Relaxed point defects in BaCuScSe3 (Cmcm)

Each is one defect in a periodic cell, named by the atoms that it adds and removes. Nearby atoms may have rearranged, and its site needn't be the most stable one. Unless it was free, the lattice is the bulk crystal's, which may come from another functional.

One Se vacancy (Ba10Cu10Sc10Se29, charge +2), relaxed in r2SCAN:
59
Lattice="0 0 10.2473 -10.152 -6.9641 0 10.152 -6.9641 0" pbc="T T T"
Se -4.028 -8.75 0.525
Se 4.032 -8.745 0.523
Se -2.021 -1.803 0.512
Se 2.024 -1.804 0.512
Se 0.002 -13.028 2.539
Cu -8.114 -7.434 2.538
Cu 8.117 -7.433 2.539
Se -2.057 -6.101 2.515
Se 2.056 -6.107 2.513
Se 6.079 -6.084 2.548
Ba 0.007 -3.503 2.513
Ba -2.097 -10.556 2.623
Ba 2.101 -10.55 2.624
Cu -4.066 -7.472 2.573
Cu 4.068 -7.474 2.575
Se -6.078 -6.084 2.551
Ba -4.065 -3.51 2.563
Ba 4.053 -3.513 2.565
Cu -0.001 -6.987 3.156
Se -0.002 -8.852 4.551
Se -4.079 -8.791 4.593
Se 4.078 -8.794 4.594
Se -2.023 -1.816 4.558
Se 2.024 -1.815 4.559
Sc -6.106 -6.991 5.115
Sc 6.109 -6.993 5.113
Sc 0.002 -0.032 5.087
Sc -2.102 -7.008 5.186
Sc 2.103 -7.008 5.181
Se -2.041 -12.165 5.634
Se 2.045 -12.163 5.638
Se 0.002 -5.242 5.618
Se -4.051 -5.197 5.656
Se 4.055 -5.198 5.653
Ba 0.001 -10.495 7.517
Ba -4.054 -10.395 7.626
Ba 4.055 -10.396 7.628
Ba -2.017 -3.433 7.641
Ba 2.02 -3.427 7.636
Se -6.098 -7.86 7.689
Se 6.1 -7.861 7.686
Cu -8.106 -6.483 7.705
Cu -4.045 -6.497 7.679
Cu 0.001 -6.526 7.652
Cu 4.045 -6.498 7.678
Cu 8.105 -6.481 7.702
Se 0 -0.877 7.668
Se -2.02 -7.893 7.768
Se 2.021 -7.895 7.767
Se -1.997 -12.071 9.704
Se 1.997 -12.072 9.706
Se 0 -5.312 9.75
Se -4.165 -5.08 9.667
Se 4.165 -5.078 9.664
Sc 0.002 -13.91 10.218
Sc -6.179 -6.975 10.242
Sc 6.18 -6.972 10.237
Sc -2.317 -6.753 10.192
Sc 2.317 -6.75 10.186

One Ba vacancy (Ba9Cu10Sc10Se30, charge -2), loosely relaxed in r2SCAN:
59
Lattice="0 0 10.2473 -10.152 -6.9641 0 10.152 -6.9641 0" pbc="T T T"
Sc -6.111 -6.967 0.014
Sc -2.011 -6.977 0.012
Sc 2.011 -6.978 0.012
Sc 6.114 -6.97 0.009
Sc 0 -0.014 0.03
Se -4.102 -8.777 0.545
Se 0.002 -8.826 0.523
Se 4.109 -8.776 0.547
Se -2.021 -1.734 0.524
Se 2.026 -1.734 0.522
Se 0.005 -12.974 2.558
Ba -2.078 -10.479 2.557
Ba 2.082 -10.477 2.557
Cu 0.004 -7.527 2.559
Cu -8.106 -7.394 2.557
Cu -3.99 -7.414 2.554
Cu 4.011 -7.415 2.559
Cu 8.122 -7.392 2.557
Se -1.95 -6.098 2.556
Se 1.962 -6.105 2.556
Se -6.035 -6.013 2.557
Se 6.045 -6.01 2.555
Ba -3.803 -3.532 2.558
Ba 3.811 -3.531 2.557
Se -4.102 -8.776 4.565
Se 0.001 -8.828 4.591
Se 4.108 -8.776 4.57
Se -2.022 -1.734 4.59
Se 2.025 -1.735 4.591
Sc -6.11 -6.969 5.103
Sc -2.008 -6.979 5.099
Sc 2.012 -6.977 5.1
Sc 6.116 -6.966 5.098
Sc 0.002 -0.015 5.086
Se -2.034 -12.098 5.66
Se 2.043 -12.098 5.661
Se -4.024 -5.17 5.666
Se 0.005 -5.209 5.67
Se 4.032 -5.17 5.663
Ba -4.076 -10.42 7.68
Ba -0.005 -10.43 7.682
Ba 4.094 -10.421 7.683
Se -6.091 -7.859 7.682
Se -2.04 -7.914 7.679
Se 2.043 -7.912 7.68
Se 6.095 -7.858 7.679
Cu -8.102 -6.472 7.681
Cu -4.037 -6.515 7.682
Cu 0 -6.52 7.683
Cu 4.041 -6.514 7.681
Cu 8.107 -6.473 7.68
Ba -1.983 -3.438 7.681
Ba 1.984 -3.437 7.681
Se 0.002 -0.862 7.681
Se -2.04 -12.1 9.702
Se 2.04 -12.098 9.702
Se -4.029 -5.17 9.697
Se 0.001 -5.208 9.695
Se 4.031 -5.168 9.696

One Cu vacancy (Ba10Cu9Sc10Se30, charge -1), loosely relaxed in r2SCAN:
59
Lattice="0 0 10.2473 -10.152 -6.9641 0 10.152 -6.9641 0" pbc="T T T"
Sc -0.001 -13.925 0.004
Sc -6.097 -6.961 0.003
Sc -1.995 -6.987 0.031
Sc 1.996 -6.989 0.034
Sc 6.098 -6.961 0.002
Se -4.08 -8.764 0.544
Se -0.003 -8.78 0.508
Se 4.088 -8.76 0.544
Se -2.019 -1.806 0.546
Se 2.021 -1.803 0.545
Se 0.002 -12.988 2.561
Ba -1.979 -10.391 2.558
Ba 1.984 -10.387 2.557
Cu -8.148 -7.427 2.56
Cu -4.084 -7.396 2.556
Cu 4.104 -7.392 2.563
Cu 8.155 -7.429 2.559
Se -2.035 -6.097 2.557
Se 2.048 -6.093 2.558
Se -6.134 -6.04 2.559
Se 6.143 -6.035 2.56
Ba -4.049 -3.563 2.564
Ba 0.007 -3.593 2.561
Ba 4.039 -3.564 2.559
Se -4.083 -8.768 4.569
Se -0.003 -8.768 4.623
Se 4.086 -8.764 4.575
Se -2.021 -1.804 4.574
Se 2.02 -1.803 4.575
Sc -6.094 -6.964 5.115
Sc -2.003 -6.987 5.084
Sc 2.003 -6.987 5.081
Sc 6.097 -6.962 5.116
Sc 0.001 0 5.115
Se -2.023 -12.136 5.662
Se 2.028 -12.135 5.662
Se -4.066 -5.169 5.659
Se 0.003 -5.163 5.663
Se 4.069 -5.168 5.66
Ba -4.055 -10.41 7.684
Ba -0.01 -10.352 7.685
Ba 4.069 -10.407 7.683
Se -6.099 -7.876 7.682
Se 6.1 -7.876 7.684
Se -2.047 -7.849 7.679
Se 2.049 -7.849 7.681
Cu -8.128 -6.502 7.682
Cu -4.078 -6.496 7.684
Cu 0.001 -6.509 7.682
Cu 4.078 -6.494 7.684
Cu 8.129 -6.502 7.683
Ba -2.045 -3.46 7.682
Ba 2.041 -3.458 7.684
Se 0.001 -0.916 7.683
Se -2.027 -12.134 9.703
Se 2.025 -12.133 9.7
Se -4.066 -5.17 9.708
Se 0 -5.152 9.698
Se 4.062 -5.169 9.71

One Sc vacancy (Ba10Cu10Sc9Se30, charge -3), loosely relaxed in r2SCAN:
59
Lattice="0 0 10.2473 -10.152 -6.9641 0 10.152 -6.9641 0" pbc="T T T"
Sc -6.123 -6.97 0.003
Sc -2.033 -6.967 0.001
Sc 2.031 -6.961 0
Se 0.002 -8.768 0.561
Se -3.995 -8.74 0.565
Se 3.996 -8.736 0.562
Se -2.253 -1.867 0.552
Se 2.252 -1.876 0.555
Ba 0.001 -3.289 2.347
Ba -1.988 -10.603 2.518
Ba 1.981 -10.603 2.515
Cu -8.084 -7.425 2.516
Cu 8.084 -7.421 2.52
Se -0.001 -13.107 2.565
Cu -3.972 -7.389 2.564
Cu -0.001 -7.444 2.585
Cu 3.971 -7.386 2.563
Se -6.053 -6.064 2.582
Se 6.049 -6.063 2.577
Se -1.977 -5.995 2.569
Se 1.971 -5.995 2.567
Ba -4.096 -3.508 2.567
Ba 4.086 -3.502 2.576
Se -4.021 -8.75 4.568
Se -0.004 -8.791 4.582
Se 4.016 -8.752 4.562
Se -2.071 -1.811 4.568
Se 2.063 -1.804 4.574
Sc -6.1 -6.96 5.128
Sc -1.997 -6.961 5.125
Sc 1.99 -6.966 5.122
Sc 6.094 -6.967 5.118
Sc 10.145 -6.965 5.122
Se -2.068 -12.122 5.674
Se 2.065 -12.118 5.676
Se -4.019 -5.176 5.683
Se 4.018 -5.178 5.68
Se 0 -5.136 5.666
Ba -4.093 -10.422 7.671
Ba 4.107 -10.418 7.677
Se -6.052 -7.867 7.669
Se -1.975 -7.933 7.68
Se 1.972 -7.931 7.678
Se 6.05 -7.86 7.663
Cu -8.081 -6.505 7.729
Cu -3.974 -6.542 7.684
Cu -0.002 -6.483 7.662
Cu 3.971 -6.54 7.683
Cu 8.086 -6.503 7.732
Ba -1.988 -3.32 7.733
Ba 1.987 -3.321 7.728
Se 0.001 -0.819 7.679
Ba -0.006 -10.639 7.9
Se -2.256 -12.05 9.692
Se 2.246 -12.061 9.699
Se -3.998 -5.195 9.687
Se -0.003 -5.159 9.686
Se 3.993 -5.185 9.681
Sc 6.119 -6.959 10.241

One Sc vacancy (Ba10Cu10Sc9Se30, charge -2, atomic moments summing to 0.8 μB), relaxed in r2SCAN:
59
Lattice="0 0 10.2473 -10.152 -6.9641 0 10.152 -6.9641 0" pbc="T T T"
Sc -6.105 -6.956 0.002
Sc -2.035 -6.968 0.001
Se -4.001 -8.757 0.567
Se 0.002 -8.763 0.561
Se 3.999 -8.742 0.558
Se -2.245 -1.863 0.553
Se 2.244 -1.865 0.568
Ba -0.001 -3.322 2.363
Ba -2.005 -10.572 2.522
Ba 2.009 -10.567 2.523
Cu -8.106 -7.422 2.516
Cu 8.104 -7.415 2.501
Se 0.001 -13.11 2.561
Cu -3.979 -7.396 2.56
Cu -0.002 -7.442 2.587
Cu 3.976 -7.393 2.56
Se -6.058 -6.074 2.592
Se 6.055 -6.066 2.568
Se -1.982 -6.006 2.568
Se 1.978 -6.004 2.564
Ba -4.101 -3.509 2.563
Ba 4.084 -3.512 2.582
Se -4.029 -8.754 4.57
Se -0.002 -8.787 4.585
Se 4.021 -8.756 4.563
Se -2.063 -1.796 4.563
Se 2.055 -1.797 4.58
Sc -6.086 -6.959 5.136
Sc -2.002 -6.963 5.126
Sc 1.998 -6.964 5.121
Sc 6.081 -6.968 5.11
Sc 10.15 -6.964 5.123
Se -2.058 -12.129 5.667
Se 2.059 -12.131 5.683
Se -4.025 -5.172 5.684
Se 4.025 -5.173 5.676
Se -0.001 -5.14 5.662
Ba -4.096 -10.416 7.665
Ba 4.092 -10.419 7.684
Se -6.058 -7.86 7.679
Se -1.98 -7.924 7.683
Se 1.979 -7.921 7.679
Se 6.055 -7.853 7.654
Cu -8.105 -6.512 7.746
Cu -3.977 -6.535 7.687
Cu 0 -6.484 7.66
Cu 3.978 -6.532 7.687
Cu 8.105 -6.505 7.731
Ba -2.012 -3.36 7.724
Ba 2.008 -3.352 7.724
Se -0.004 -0.817 7.684
Ba 0.004 -10.606 7.884
Se -2.246 -12.062 9.679
Se 2.243 -12.064 9.693
Se -4.002 -5.186 9.689
Se -0.004 -5.164 9.686
Se 3.997 -5.17 9.68
Sc 2.032 -6.959 10.245
Sc 6.102 -6.971 10.244

One interstitial Se atom (Ba10Cu10Sc10Se31, charge -2), loosely relaxed in r2SCAN:
61
Lattice="0 0 10.2473 -10.152 -6.9641 0 10.152 -6.9641 0" pbc="T T T"
Sc -0.117 -13.814 0.048
Sc -1.916 -6.858 0.031
Se 4.063 -8.937 0.58
Se 0.016 -8.814 0.569
Se -2.039 -1.846 0.583
Se -3.66 -8.567 0.738
Se 1.598 -1.578 0.803
Cu 4.054 -7.49 2.539
Se 2.069 -6.076 2.528
Se 6.047 -6.072 2.53
Se -6.082 -6.046 2.508
Se -0.097 -12.9 2.642
Ba -2.062 -10.462 2.645
Ba 2.014 -10.505 2.562
Cu 0.024 -7.417 2.551
Cu 8.095 -7.403 2.561
Se -1.942 -5.961 2.625
Ba -4.035 -3.534 2.564
Cu -3.981 -7.283 2.716
Ba 0.019 -3.503 2.651
Ba 4.063 -3.438 2.656
Cu -8.191 -7.236 2.752
Se -0.022 -8.757 4.573
Se 4.06 -8.807 4.565
Se -4.059 -8.706 4.642
Se -2.008 -1.787 4.578
Se 2.019 -1.735 4.643
Sc 2.04 -7.009 5.084
Sc 6.088 -7.004 5.091
Sc -2.004 -6.923 5.147
Sc -6.087 -6.836 5.074
Sc -0.034 -13.885 5.16
Se -2.093 -12.144 5.7
Se 1.978 -12.048 5.653
Se 0.049 -5.179 5.682
Se 4.067 -5.208 5.653
Se -4.001 -5.083 5.652
Cu 4.06 -6.796 7.449
Se -6.087 -7.649 7.544
Se 1.985 -8.035 7.615
Se 6.138 -8.044 7.619
Ba 2.054 -3.387 7.631
Ba -0.073 -10.47 7.734
Ba -4.088 -10.337 7.703
Se -1.988 -7.834 7.703
Cu 0.082 -6.514 7.708
Cu 8.033 -6.52 7.721
Cu -8.2 -6.439 7.682
Cu -3.967 -6.436 7.679
Ba -1.948 -3.488 7.742
Se -0.037 -0.865 7.714
Ba 4.059 -10.532 7.761
Se 4.077 -5.71 9.54
Se -2.175 -12.117 9.717
Se 1.983 -12.136 9.734
Se -4.012 -5.176 9.732
Se 0.147 -5.153 9.706
Se 4.001 -2.864 9.9
Sc -6.12 -7.249 10.227
Sc 2.05 -7.12 10.206
Sc 6.083 -7.131 10.214

One interstitial Ba atom (Ba11Cu10Sc10Se30, charge +2), loosely relaxed in r2SCAN:
61
Lattice="0 0 10.2473 -10.152 -6.9641 0 10.152 -6.9641 0" pbc="T T T"
Se 1.881 -1.666 0.44
Se -0.023 -8.798 0.549
Se -3.937 -8.628 0.452
Se -2.038 -1.831 0.547
Se 4.05 -8.858 0.557
Ba 4.039 -3.67 0.952
Se -0.055 -13.034 2.539
Ba 2.003 -10.55 2.543
Ba -2.043 -10.475 2.549
Cu -8.144 -7.459 2.545
Cu 4.045 -7.454 2.545
Cu 0.062 -7.407 2.533
Cu 8.032 -7.406 2.531
Se -2.005 -6.078 2.545
Se 2.099 -5.99 2.533
Se 5.994 -5.99 2.525
Ba -4.064 -3.583 2.541
Ba -0.012 -3.509 2.54
Cu -4.077 -7.466 2.559
Se -6.108 -6.114 2.554
Ba 4.055 -3.589 4.062
Se 4.048 -8.853 4.518
Se -0.019 -8.79 4.525
Se -2.035 -1.821 4.526
Se -3.931 -8.62 4.668
Se 1.873 -1.661 4.654
Sc 2.003 -7.137 5.101
Sc 6.098 -7.135 5.095
Sc -1.919 -6.899 5.119
Sc 10.025 -6.9 5.114
Sc -6.101 -6.808 5.158
Se -2.163 -12.146 5.624
Se 0.111 -5.175 5.635
Se 1.982 -12.113 5.652
Se -4.031 -5.15 5.656
Se 4.058 -5.571 6.023
Cu 4.047 -7.269 7.601
Ba -0.095 -10.537 7.66
Ba 4.045 -10.527 7.68
Ba -3.982 -10.358 7.66
Se 1.88 -8.128 7.653
Se 6.217 -8.13 7.651
Se -6.102 -7.878 7.677
Se -1.978 -7.818 7.671
Cu -8.134 -6.517 7.666
Cu -4.061 -6.517 7.673
Cu 0.075 -6.496 7.666
Cu 8.016 -6.496 7.657
Ba -1.959 -3.554 7.675
Ba 1.931 -3.387 7.655
Se -0.073 -0.847 7.664
Se 4.041 -5.615 9.24
Se -2.171 -12.144 9.694
Se 1.976 -12.122 9.689
Se -4.036 -5.158 9.692
Se 0.111 -5.183 9.701
Sc 1.995 -7.15 10.207
Sc 6.096 -7.148 10.204
Sc -1.93 -6.906 10.217
Sc 10.022 -6.902 10.215
Sc -6.106 -6.82 10.203

One interstitial Cu atom (Ba10Cu11Sc10Se30, charge +1), loosely relaxed in r2SCAN:
61
Lattice="0 0 10.2473 -10.152 -6.9641 0 10.152 -6.9641 0" pbc="T T T"
Sc -6.045 -6.984 0.013
Sc -2.044 -6.989 0.023
Sc 6.109 -6.996 0.021
Sc 10.103 -6.984 0.012
Cu 2.034 -4.329 0.431
Se 0.001 -8.79 0.536
Se 4.06 -8.787 0.534
Se -4.04 -8.783 0.563
Se 2.03 -1.901 0.563
Se -2.047 -1.823 0.561
Cu 0.025 -7.395 2.523
Cu 4.033 -7.4 2.523
Se 2.03 -5.977 2.458
Se 0.005 -13.076 2.573
Ba -1.998 -10.508 2.577
Ba 2.023 -10.527 2.573
Cu -8.11 -7.47 2.558
Cu -4.026 -7.433 2.577
Cu 8.089 -7.435 2.578
Se -6.09 -6.099 2.573
Se 6.083 -6.051 2.553
Se -2.023 -6.049 2.557
Ba -4.076 -3.537 2.575
Ba -0.097 -3.459 2.744
Ba 4.15 -3.457 2.743
Se 0.015 -8.732 4.545
Se 4.04 -8.729 4.546
Se -4.017 -8.726 4.626
Se -2.079 -1.764 4.63
Se 2.029 -1.757 4.617
Sc 2.024 -6.952 5.076
Sc -2.016 -6.949 5.122
Sc 6.075 -6.95 5.118
Sc -0.021 -13.898 5.161
Sc -6.072 -6.932 5.161
Se -2.032 -12.117 5.668
Se 2.03 -12.128 5.683
Se -4.056 -5.151 5.671
Se -0.002 -5.159 5.655
Se 4.062 -5.163 5.651
Ba 2.021 -3.404 7.514
Se 2.029 -7.896 7.623
Ba -4.035 -10.395 7.686
Ba -0.004 -10.431 7.705
Ba 4.066 -10.432 7.702
Se -6.077 -7.874 7.704
Se -2.007 -7.845 7.696
Se 6.064 -7.847 7.69
Cu -8.114 -6.517 7.698
Cu -4.051 -6.494 7.687
Cu 0.04 -6.504 7.665
Cu 4.013 -6.505 7.659
Cu 8.107 -6.495 7.686
Ba -2.047 -3.42 7.689
Se -0.013 -0.9 7.703
Se -2.039 -12.15 9.725
Se 2.028 -12.198 9.744
Se -4.057 -5.187 9.724
Se -0.006 -5.143 9.665
Se 4.064 -5.15 9.661
Sc 2.027 -7.096 10.18

One interstitial Sc atom (Ba10Cu10Sc11Se30, charge +3), relaxed in r2SCAN:
61
Lattice="0 0 10.2473 -10.152 -6.9641 0 10.152 -6.9641 0" pbc="T T T"
Se 4.001 -8.803 0.445
Se -4.118 -8.762 0.503
Se -0.037 -8.783 0.463
Se -2.094 -1.791 0.479
Se 1.941 -1.796 0.494
Sc 3.964 -7.165 2.332
Ba -4.121 -3.886 2.276
Se -0.047 -12.97 2.526
Ba 1.983 -10.57 2.513
Ba -2.039 -10.346 2.546
Cu -0.019 -7.514 2.501
Cu 8.29 -7.476 2.468
Cu -8.254 -7.449 2.529
Cu -4.07 -7.445 2.546
Se -6.181 -6.168 2.509
Se -2.017 -6.144 2.504
Se 1.815 -5.931 2.531
Ba -0.108 -3.438 2.542
Se 6.171 -5.924 2.552
Ba 3.984 -3.292 2.56
Cu 6.222 -8.158 3.496
Se 4.087 -8.685 4.419
Se -4.107 -8.755 4.581
Se -0.001 -8.736 4.568
Se -2.007 -1.775 4.628
Se 1.94 -1.767 4.58
Sc 0.019 -13.858 5.092
Sc -2.13 -6.955 5.085
Sc -6.141 -6.942 5.095
Sc 1.802 -6.846 5.142
Sc 6.044 -6.553 5.429
Se 2.009 -12.08 5.616
Se -4.111 -5.131 5.57
Se -0.09 -5.107 5.638
Se -2.041 -11.996 5.687
Se 3.932 -5.059 5.707
Ba 4.021 -10.463 7.618
Se 2.012 -7.851 7.591
Se -6.162 -7.838 7.634
Se -2.055 -7.845 7.627
Cu -8.185 -6.465 7.635
Cu -4.1 -6.516 7.554
Cu -0.008 -6.461 7.634
Ba -2.106 -3.444 7.646
Se -0.081 -0.834 7.64
Ba -0.007 -10.374 7.667
Se 6.03 -7.843 7.665
Cu 4.012 -6.431 7.725
Cu 8.039 -6.422 7.671
Ba 1.951 -3.356 7.727
Ba -4.133 -10.288 7.768
Se -4.122 -5.207 9.592
Se -2.046 -12.075 9.693
Se 1.995 -12.115 9.669
Se -0.1 -5.15 9.658
Se 3.994 -5.254 9.834
Sc 1.79 -6.944 10.051
Sc 6.224 -6.89 10.102
Sc 0.001 -13.903 10.197
Sc -6.171 -6.971 10.178
Sc -2.119 -6.998 10.178

Se in place of one Ba atom (Ba9Cu10Sc10Se31, charge -2), relaxed in r2SCAN:
60
Lattice="0 0 10.2473 -10.152 -6.9641 0 10.152 -6.9641 0" pbc="T T T"
Sc -0.022 -13.909 0.032
Sc -6.107 -6.961 0.016
Sc 2.023 -6.997 0
Sc 6.096 -6.918 0.006
Se 0.021 -8.858 0.498
Se 4.118 -8.765 0.525
Se 2.018 -1.718 0.512
Se -2.062 -1.625 0.475
Se -4.071 -8.757 0.565
Se -0.907 -4.1 2.538
Se 0.002 -12.948 2.563
Ba -2.081 -10.477 2.563
Ba 2.105 -10.453 2.564
Cu 0.086 -7.639 2.563
Cu -4.201 -7.455 2.561
Cu -8.158 -7.415 2.562
Cu 4.052 -7.447 2.565
Cu 8.113 -7.373 2.563
Se -1.899 -6.235 2.572
Se 1.99 -6.186 2.559
Se -6.09 -6.01 2.567
Se 6.037 -5.985 2.56
Ba 3.755 -3.559 2.56
Ba -3.886 -3.491 2.561
Se 0.02 -8.861 4.626
Se -4.069 -8.753 4.562
Se 4.119 -8.769 4.601
Se 2.022 -1.717 4.613
Se -2.061 -1.631 4.648
Sc -0.02 -13.911 5.093
Sc -6.107 -6.959 5.121
Sc 2.024 -6.997 5.117
Sc 6.099 -6.922 5.11
Sc -1.964 -7.011 5.208
Se 2.076 -12.092 5.668
Se -2.037 -12.049 5.676
Se 0.016 -5.25 5.704
Se -3.982 -5.187 5.673
Se 4.009 -5.14 5.672
Ba 0.04 -10.466 7.686
Ba -4.105 -10.443 7.681
Ba 4.135 -10.419 7.691
Se -2.021 -7.974 7.692
Se -6.065 -7.854 7.691
Se 2.063 -7.948 7.681
Se 6.087 -7.823 7.685
Cu 0.017 -6.573 7.677
Cu -8.077 -6.467 7.688
Cu -3.987 -6.52 7.69
Cu 4.016 -6.5 7.683
Cu 8.103 -6.448 7.687
Ba -2.001 -3.409 7.685
Ba 2.013 -3.425 7.681
Se 0.007 -0.832 7.686
Se 2.073 -12.092 9.709
Se -2.041 -12.045 9.694
Se 0.017 -5.256 9.654
Se -3.982 -5.185 9.706
Se 4.006 -5.139 9.693
Sc -1.964 -7.004 10.179

Se in place of one Ba atom (Ba9Cu10Sc10Se31, charge -4), loosely relaxed in r2SCAN:
60
Lattice="0 0 10.2473 -10.152 -6.9641 0 10.152 -6.9641 0" pbc="T T T"
Sc -0.001 -13.77 0.008
Sc -6.07 -6.923 0.024
Sc 6.075 -6.92 0.018
Se -2.015 -1.525 0.443
Se 2.014 -1.527 0.439
Se 0.001 -8.937 0.459
Se -4.202 -8.832 0.475
Se 4.213 -8.834 0.484
Se 0 -12.831 2.555
Ba -2.189 -10.418 2.555
Ba 2.19 -10.415 2.558
Cu -0.002 -7.75 2.557
Cu -4.216 -7.61 2.553
Cu 4.219 -7.611 2.562
Cu -8.102 -7.271 2.552
Cu 8.101 -7.271 2.559
Se -2.031 -6.509 2.56
Se 2.031 -6.516 2.554
Se -5.972 -5.943 2.556
Se 5.974 -5.945 2.557
Ba -3.15 -3.633 2.559
Se -0.003 -3.606 2.555
Ba 3.149 -3.629 2.555
Se -4.207 -8.833 4.632
Se 4.21 -8.832 4.639
Se 0.001 -8.94 4.655
Se -2.011 -1.529 4.672
Se 2.016 -1.524 4.67
Sc 0.001 -13.768 5.102
Sc -2.008 -7.079 5.141
Sc 2.012 -7.078 5.132
Sc -6.071 -6.92 5.095
Sc 6.076 -6.923 5.09
Se -2.089 -12.006 5.674
Se 2.098 -12.005 5.677
Se 0.001 -5.277 5.657
Se -3.936 -5.168 5.67
Se 3.944 -5.167 5.669
Ba -0.004 -10.461 7.681
Ba -4.163 -10.417 7.676
Ba 4.186 -10.416 7.685
Se -2.04 -7.991 7.685
Se 2.043 -7.992 7.678
Se -6.086 -7.799 7.679
Se 6.089 -7.798 7.68
Cu 0.001 -6.57 7.682
Cu -3.97 -6.515 7.681
Cu 3.97 -6.515 7.682
Cu -8.092 -6.417 7.682
Cu 8.093 -6.416 7.679
Ba -1.964 -3.41 7.686
Ba 1.959 -3.409 7.677
Se 0.001 -0.771 7.679
Se -2.096 -12.004 9.683
Se 2.091 -12.006 9.687
Se 0.002 -5.278 9.707
Se -3.939 -5.166 9.693
Se 3.942 -5.167 9.692
Sc -2.012 -7.077 10.23
Sc 2.01 -7.079 10.22

Se in place of one Ba atom (Ba9Cu10Sc10Se31, charge -1, atomic moments summing to 0.7 μB), loosely relaxed in r2SCAN:
60
Lattice="0 0 10.2473 -10.152 -6.9641 0 10.152 -6.9641 0" pbc="T T T"
Sc -10.138 -6.957 0.026
Sc -6.105 -6.955 0.012
Sc 2.032 -6.992 0.019
Sc 6.102 -6.933 0.003
Se 0.01 -8.839 0.501
Se 4.098 -8.762 0.522
Se -2.038 -1.676 0.488
Se 2.038 -1.733 0.516
Se -4.048 -8.74 0.569
Se -0.885 -4.059 2.536
Se -0.006 -12.976 2.562
Ba -2.062 -10.509 2.565
Ba 2.068 -10.475 2.564
Cu 0.074 -7.617 2.562
Cu 4.024 -7.455 2.567
Cu -8.16 -7.423 2.562
Cu -4.203 -7.447 2.562
Cu 8.108 -7.41 2.562
Se -1.904 -6.205 2.571
Se 1.984 -6.163 2.563
Se -6.097 -6.011 2.567
Se 6.035 -6.016 2.557
Ba 3.777 -3.558 2.557
Ba -3.966 -3.474 2.558
Se 0.008 -8.838 4.625
Se 4.095 -8.767 4.605
Se -4.048 -8.736 4.558
Se -2.035 -1.691 4.624
Se 2.041 -1.735 4.608
Sc -10.135 -6.963 5.093
Sc -6.107 -6.956 5.123
Sc 2.032 -6.994 5.104
Sc 6.1 -6.935 5.11
Sc -1.975 -6.994 5.226
Se -2.032 -12.087 5.665
Se 2.065 -12.096 5.67
Se -3.988 -5.177 5.67
Se 0.004 -5.207 5.694
Se 4.027 -5.155 5.659
Ba -4.076 -10.456 7.682
Ba 0.027 -10.468 7.684
Ba 4.114 -10.409 7.691
Se -2.022 -7.96 7.691
Se -6.055 -7.851 7.69
Se 2.046 -7.907 7.688
Se 6.087 -7.835 7.68
Cu -8.076 -6.473 7.69
Cu -3.988 -6.505 7.69
Cu 0.003 -6.54 7.686
Cu 4.028 -6.493 7.68
Cu 8.111 -6.469 7.688
Ba -1.995 -3.391 7.686
Ba 2.005 -3.405 7.681
Se 0.014 -0.843 7.684
Se -2.035 -12.079 9.702
Se 2.064 -12.092 9.707
Se -3.987 -5.178 9.709
Se 0.002 -5.208 9.682
Se 4.024 -5.152 9.701
Sc -1.971 -6.996 10.161

Se in place of one Ba atom (Ba9Cu10Sc10Se31, charge -3, atomic moments summing to 0.6 μB), loosely relaxed in r2SCAN:
60
Lattice="0 0 10.2473 -10.152 -6.9641 0 10.152 -6.9641 0" pbc="T T T"
Sc -0.002 -13.813 0.011
Sc -6.07 -6.922 0.02
Sc 6.074 -6.92 0.015
Se 0.001 -8.917 0.474
Se -4.178 -8.816 0.497
Se 4.184 -8.815 0.5
Se -2.031 -1.566 0.462
Se 2.029 -1.564 0.457
Se 0.001 -12.877 2.556
Ba -2.185 -10.447 2.556
Ba 2.184 -10.447 2.558
Cu 0 -7.729 2.558
Cu -4.146 -7.553 2.553
Cu 4.149 -7.556 2.56
Cu -8.094 -7.295 2.554
Cu 8.094 -7.296 2.56
Se -1.989 -6.402 2.558
Se 1.992 -6.406 2.556
Se -5.978 -5.952 2.557
Se 5.98 -5.953 2.557
Ba -3.369 -3.594 2.559
Se -0.003 -3.614 2.552
Ba 3.369 -3.594 2.555
Se 0.001 -8.918 4.641
Se -4.178 -8.813 4.614
Se 4.183 -8.816 4.618
Se -2.028 -1.565 4.657
Se 2.034 -1.564 4.654
Sc 0.002 -13.814 5.101
Sc -2.009 -7.061 5.137
Sc 2.011 -7.06 5.133
Sc -6.069 -6.92 5.098
Sc 6.075 -6.922 5.094
Se -2.075 -12.03 5.671
Se 2.084 -12.028 5.674
Se 0.003 -5.283 5.682
Se -3.952 -5.165 5.673
Se 3.959 -5.165 5.671
Ba -0.005 -10.465 7.681
Ba -4.137 -10.42 7.677
Ba 4.155 -10.421 7.684
Se -2.043 -7.986 7.681
Se 2.046 -7.987 7.679
Se -6.084 -7.812 7.68
Se 6.086 -7.811 7.681
Cu 0.001 -6.589 7.68
Cu -3.979 -6.517 7.681
Cu 3.98 -6.516 7.681
Cu -8.093 -6.43 7.682
Cu 8.094 -6.43 7.68
Ba -1.964 -3.406 7.683
Ba 1.961 -3.405 7.679
Se 0.001 -0.793 7.679
Se -2.081 -12.027 9.688
Se 2.078 -12.03 9.69
Se 0.002 -5.284 9.677
Se -3.955 -5.165 9.69
Se 3.955 -5.164 9.689
Sc -2.009 -7.059 10.228
Sc 2.01 -7.062 10.223
